Relaxed surfaces of Hf2NbTl (Cmcm)

Miller indices refer to the conventional cell with roughly a = 6.5 Å, b = 10.3 Å, c = 5.0 Å. A slab's termination, or an adsorbate's site, needn't be the most stable one. Unless it was free, the lattice is the bulk crystal's, which may come from another functional.

A (110) slab (8 Hf, 4 Nb and 4 Tl atoms), relaxed in RPBE:
16
Lattice="5.0353 0 0 0 6.1335 0 0 0 24.5345" pbc="T T F"
Tl 1.259 5.009 7.374
Hf 1.259 1.885 7.577
Hf 3.776 3.701 8.62
Nb 3.776 0.885 8.788
Hf 1.259 0.098 10.178
Nb 1.259 2.999 10.183
Tl 3.776 4.849 11.397
Hf 3.776 1.868 11.464
Tl 1.259 1.285 13.137
Hf 1.259 4.266 13.07
Nb 3.776 3.135 14.352
Hf 3.776 6.036 14.356
Nb 1.259 5.248 15.747
Hf 1.259 2.433 15.914
Hf 3.776 4.248 16.957
Tl 3.776 1.125 17.16

A (110) slab with H added as an adsorbate (1 H, 16 Hf, 8 Nb and 8 Tl atoms), relaxed in RPBE with the first 16 atoms held:
33
Lattice="5.0353 6.1335 0 -5.0353 6.1335 0 0 0 24.5345" pbc="T T F"
Tl -3.776 5.009 6.124
Tl 1.259 5.009 6.124
Hf 1.259 1.885 6.327
Hf 1.259 8.019 6.327
Hf -1.259 3.701 7.37
Hf -1.259 9.834 7.37
Nb -1.259 7.019 7.538
Nb 3.776 7.019 7.538
Nb 1.259 2.999 8.933
Hf -3.776 6.231 8.928
Hf 1.259 6.231 8.928
Nb 1.259 9.132 8.933
Tl -1.259 4.849 10.147
Tl 3.776 4.849 10.147
Hf -1.259 1.868 10.214
Hf -1.259 8.001 10.214
Hf 1.262 4.253 11.825
Hf 1.259 10.379 11.808
Tl -3.777 7.405 11.878
Tl 1.259 7.389 11.919
Nb -1.249 3.141 13.115
Hf -1.272 6.042 13.104
Hf 3.795 6.034 13.112
Nb -1.259 9.279 13.109
Nb -3.752 5.272 14.489
Nb 1.286 5.284 14.53
Hf 1.275 2.453 14.655
Hf 1.273 8.584 14.673
Hf -1.301 4.259 15.704
Hf -1.211 10.393 15.72
Tl -1.242 7.269 15.913
Tl 3.799 7.271 15.925
H 1.629 3.993 16.013

A (110) slab with H added as an adsorbate (1 H, 16 Hf, 8 Nb and 8 Tl atoms), relaxed in RPBE with the first 16 atoms held:
33
Lattice="5.0353 6.1335 0 -5.0353 6.1335 0 0 0 24.5345" pbc="T T F"
Tl -3.776 5.009 6.124
Tl 1.259 5.009 6.124
Hf 1.259 1.885 6.327
Hf 1.259 8.019 6.327
Hf -1.259 3.701 7.37
Hf -1.259 9.834 7.37
Nb -1.259 7.019 7.538
Nb 3.776 7.019 7.538
Nb 1.259 2.999 8.933
Hf -3.776 6.231 8.928
Hf 1.259 6.231 8.928
Nb 1.259 9.132 8.933
Tl -1.259 4.849 10.147
Tl 3.776 4.849 10.147
Hf -1.259 1.868 10.214
Hf -1.259 8.001 10.214
Hf 1.259 4.249 11.819
Hf 1.259 10.375 11.813
Tl -3.776 7.402 11.871
Tl 1.259 7.388 11.926
Nb -1.252 3.14 13.118
Hf -1.278 6.035 13.11
Hf 3.795 6.035 13.11
Nb -1.265 9.274 13.118
Nb -3.776 5.261 14.504
Nb 1.259 5.285 14.515
Hf 1.259 2.44 14.641
Hf 1.259 8.589 14.683
Hf -1.273 4.256 15.712
Hf -1.245 10.39 15.712
Tl -1.267 7.265 15.918
Tl 3.785 7.265 15.918
H 1.259 3.987 16.028
